Relaxed structures from a DFT study of an O vacancy holding one H in amorphous In-Ga-Zn oxide (In:Ga:Zn = 2:1:2)

They can include metastable forms and reference structures, such as a clean host or a free molecule. Learned potentials proposed many of the starting structures, and made any amorphous part.

A periodic cell (Ga14HIn28O90Zn28, charge +1), relaxed in r2SCAN:
161
Lattice="12.6937 0 0 0 12.6937 0 0 0 12.6937" pbc="T T T"
Zn 12.135 4.314 0.073
O 9.988 0.3 0.235
In 10.47 9.148 0.166
Zn 6.783 9.945 0.203
O 3.9 6.282 0.302
Ga 5.67 6.564 0.406
O 6.949 8.043 0.449
O 8.783 10.504 0.381
O 0.433 12.543 0.647
In 2.723 4.712 1.13
O 2.788 1.797 1.218
In 1.333 10.626 1.271
Ga 4.63 2.042 1.378
O 2.669 8.887 1.417
O 5.777 11.161 1.411
In 11.557 1.108 1.469
O 4.654 3.867 1.573
Ga 9.078 11.891 1.593
In 8.008 2.712 1.746
In 12.155 7.191 1.664
O 12.142 9.664 1.707
O 11.728 5.032 1.79
O 10.055 7.838 1.818
O 1.484 6.402 2.007
In 8.215 6.996 1.977
O 7.929 0.647 2.103
O 6.298 6.186 2.103
O 10.023 2.565 2.452
In 4.288 10.194 2.661
O 10.572 12.169 2.743
O 5.244 1.027 2.76
Ga 2.549 7.68 2.808
O 2.462 11.285 2.9
Ga 6.482 12.228 2.856
O 2.132 3.863 3.006
Ga 10.576 4.253 3.014
H 7.563 9.293 2.958
In 1.954 1.786 3.094
O 8.049 11.101 3.097
O 12.648 1.563 3.173
O 7.188 3.686 3.283
O 9.244 5.564 3.256
In 5.314 4.742 3.411
Zn 11.474 10.46 3.36
O 7.636 8.483 3.512
In 0.78 5.225 3.708
O 3.779 6.545 3.712
O 12.22 7.031 3.772
In 5.539 7.883 3.904
In 9.302 0.667 4.007
Zn 10.288 7.193 4.026
O 5.269 11.49 4.181
O 1.911 8.525 4.376
O 11.789 4.149 4.496
O 10.431 9.095 4.489
Zn 1.91 10.72 4.671
In 4.754 0.838 4.817
O 7.329 0.906 4.82
O 4.955 3.092 4.812
In 8.732 10.117 4.823
O 2.681 1.113 4.926
Zn 11.998 2.161 4.891
O 6.335 6.082 4.888
Zn 6.921 2.802 4.966
Zn 12.618 8.564 5.037
O 12.635 10.633 4.981
Zn 8.172 5.45 5.055
O 10.11 2.088 5.211
O 9.644 11.951 5.631
O 1.224 5.632 5.742
O 9.872 6.171 5.737
In 2.96 7.314 5.801
O 4.906 8.338 5.971
O 7.234 10.497 6.148
O 3.026 10.85 6.208
O 0.03 0.958 6.257
O 7.92 3.843 6.286
In 11.84 5.413 6.339
In 5.07 10.527 6.321
Zn 4.192 3.755 6.443
Ga 1.776 1.442 6.514
In 11.606 11.773 6.541
O 11.951 7.59 6.595
In 7.592 12.611 6.636
O 5.394 0 6.66
Ga 9.486 2.912 6.669
O 3.72 5.621 6.807
Zn 5.94 6.785 6.777
O 2.238 3.176 7.042
O 7.809 7.72 7.138
In 9.949 7.698 7.186
O 10.834 3.879 7.431
Ga 2.04 5.007 7.455
O 2.016 8.175 7.493
O 5.151 2.637 7.67
Zn 2.119 10.201 7.75
O 8.545 1.692 7.774
O 9.915 9.666 7.829
O 0.271 10.836 8.045
O 2.372 0.743 8.145
Zn 4.41 0.847 8.108
In 7.8 9.666 8.092
O 6.332 5.501 8.228
Zn 0.303 7.63 8.195
In 6.93 3.432 8.284
O 0.489 5.639 8.324
O 5.855 10.551 8.492
O 8.14 11.847 8.509
O 11.018 12.428 8.54
Zn 7.86 6.558 8.85
Zn 0.701 12.532 8.835
Ga 9.503 0.633 9.04
O 9.892 6.472 9.008
Zn 2.298 2.651 9.182
Zn 11.251 10.223 9.155
O 2.881 4.668 9.299
O 4.58 7.369 9.311
Zn 2.785 7.929 9.265
In 10.417 4.299 9.416
O 3.102 9.921 9.423
O 8.356 4.196 9.617
O 5.482 0.636 9.722
O 0.483 3.18 9.746
In 4.823 5.409 9.745
O 11.982 8.313 9.685
O 7.266 8.391 9.739
Ga 6.786 12.06 9.797
In 5.27 9.23 9.992
O 10.428 2.137 10.059
O 5.722 3.546 10.347
In 1.097 5.179 10.417
O 8.423 0.394 10.615
Ga 10.883 7.053 10.621
O 0.457 0.434 10.656
Ga 12.181 2.038 10.711
O 3.124 1.987 10.828
O 1.892 7.199 10.844
Ga 4.95 1.976 10.887
O 11.543 5.275 10.921
O 10.88 10.587 11.142
Zn 0.555 8.57 11.194
Zn 2.971 10.507 11.211
Zn 7.34 4.21 11.306
O 6.382 11.038 11.277
Zn 7.685 7.525 11.368
O 6.433 5.938 11.506
Zn 9.319 11.659 11.518
O 9.514 7.734 11.603
Zn 12.372 11.636 11.72
Zn 9.37 1.82 11.77
O 4.408 9.173 11.87
O 1.099 10.247 11.862
In 2.035 0.848 12.206
O 1.336 4.46 12.355
O 11.994 7.667 12.351
Zn 3.068 7.885 12.362
O 11.811 2.425 12.484
O 8.386 3.254 12.542
O 3.254 11.901 12.457
Zn 5.159 12.117 12.476
O 5.487 1.398 12.568

A periodic cell (Ga14HIn28O90Zn28, charge +1), relaxed in HSE06:
161
Lattice="12.6937 0 0 0 12.6937 0 0 0 12.6937" pbc="T T T"
Zn 12.127 4.304 0.038
In 10.483 9.155 0.17
Zn 6.811 9.983 0.207
O 10.001 0.322 0.281
O 3.927 6.277 0.292
Ga 5.696 6.557 0.404
O 8.81 10.532 0.4
O 6.939 8.077 0.481
O 0.445 12.555 0.648
In 2.711 4.752 1.127
O 2.803 1.757 1.26
In 1.334 10.602 1.273
Ga 4.633 2.047 1.417
O 2.675 8.87 1.402
O 5.79 11.172 1.432
In 11.571 1.112 1.479
O 4.614 3.868 1.606
Ga 9.091 11.902 1.627
O 11.717 5.054 1.741
In 12.138 7.185 1.655
O 12.142 9.68 1.706
In 8.061 2.695 1.756
O 10.047 7.843 1.798
O 1.47 6.411 2.005
In 8.207 7.033 1.989
O 7.95 0.648 2.15
O 6.313 6.185 2.101
O 10.071 2.604 2.397
In 4.304 10.175 2.655
O 5.267 1.029 2.787
Ga 2.551 7.678 2.798
O 10.579 12.182 2.77
O 2.474 11.233 2.881
Ga 6.495 12.223 2.887
O 2.087 3.887 2.975
Ga 10.584 4.283 2.974
H 7.558 9.309 3.008
In 1.952 1.834 3.109
O 8.069 11.106 3.132
O 12.664 1.565 3.161
O 9.242 5.576 3.234
O 7.195 3.661 3.268
In 5.336 4.727 3.403
Zn 11.477 10.468 3.368
O 7.623 8.484 3.532
In 0.771 5.25 3.708
O 3.774 6.528 3.686
O 12.201 7.03 3.755
In 5.527 7.854 3.856
Zn 10.274 7.197 4.031
In 9.294 0.6 4.065
O 5.261 11.479 4.178
O 1.898 8.485 4.374
O 11.777 4.17 4.465
O 10.424 9.098 4.473
Zn 1.899 10.679 4.647
In 4.728 0.808 4.815
O 4.954 3.078 4.809
O 7.339 0.87 4.854
O 2.675 1.133 4.918
Zn 11.98 2.174 4.857
Zn 6.912 2.761 4.942
O 6.339 6.057 4.855
In 8.759 10.129 4.861
Zn 8.176 5.403 5.012
Zn 12.593 8.552 5.044
O 12.633 10.624 4.995
O 10.093 2.099 5.165
O 1.178 5.619 5.737
O 9.84 6.178 5.736
O 9.692 11.934 5.668
In 2.967 7.298 5.785
O 4.895 8.295 5.897
O 7.251 10.528 6.131
O 0.034 0.988 6.242
O 3.025 10.813 6.17
O 7.912 3.811 6.272
In 11.804 5.415 6.311
In 5.061 10.479 6.278
Zn 4.18 3.744 6.434
Ga 1.779 1.45 6.514
O 5.372 0 6.648
Ga 9.48 2.887 6.645
O 11.899 7.576 6.598
In 11.658 11.814 6.556
Zn 5.985 6.794 6.719
In 7.543 12.598 6.683
O 3.68 5.608 6.794
O 2.234 3.177 7.025
O 7.776 7.739 7.143
In 9.903 7.678 7.21
O 10.803 3.891 7.409
Ga 2.006 5 7.438
O 2.006 8.131 7.482
O 8.57 1.649 7.745
O 5.161 2.675 7.702
Zn 2.126 10.145 7.702
O 9.84 9.622 7.87
O 0.299 10.87 8.038
O 2.436 0.766 8.131
Zn 4.482 0.855 8.127
In 7.736 9.689 8.1
O 6.329 5.519 8.227
Zn 0.278 7.607 8.18
In 6.937 3.471 8.257
O 0.47 5.626 8.321
O 5.722 10.312 8.298
O 10.945 12.334 8.538
O 8.006 11.845 8.576
Zn 7.785 6.654 8.873
Zn 0.927 12.448 8.89
Ga 9.538 0.662 9.028
O 9.823 6.458 9.025
Zn 11.196 10.252 9.14
Zn 2.322 2.665 9.184
O 2.861 4.667 9.283
Zn 2.771 7.919 9.266
In 10.386 4.313 9.387
O 4.55 7.338 9.411
O 3.031 9.916 9.421
O 8.355 4.071 9.623
O 0.516 3.186 9.745
In 4.793 5.382 9.701
O 11.96 8.311 9.669
O 5.534 0.708 9.768
O 7.243 8.426 9.776
O 10.481 2.135 9.999
In 5.238 9.235 9.955
Ga 6.926 12.271 10.014
O 5.677 3.597 10.398
In 1.092 5.182 10.41
O 0.501 0.427 10.647
O 8.526 0.439 10.65
Ga 10.863 7.061 10.607
Ga 12.219 2.026 10.665
O 3.112 1.979 10.846
O 1.867 7.191 10.845
Ga 4.929 2.022 10.928
O 11.522 5.278 10.884
Zn 0.53 8.561 11.183
Zn 2.964 10.492 11.217
O 10.921 10.59 11.164
Zn 7.347 4.2 11.311
O 6.38 11.091 11.287
Zn 7.695 7.571 11.407
O 6.526 5.951 11.552
O 9.526 7.793 11.581
Zn 9.416 11.697 11.571
Zn 12.422 11.631 11.718
Zn 9.532 1.907 11.807
O 4.407 9.196 11.833
O 1.108 10.222 11.883
In 2.053 0.848 12.239
O 1.336 4.456 12.348
Zn 3.096 7.876 12.339
O 11.742 2.413 12.427
O 11.984 7.665 12.358
O 3.251 11.906 12.438
Zn 5.141 12.128 12.517
O 5.466 1.415 12.593
O 8.384 3.231 12.552
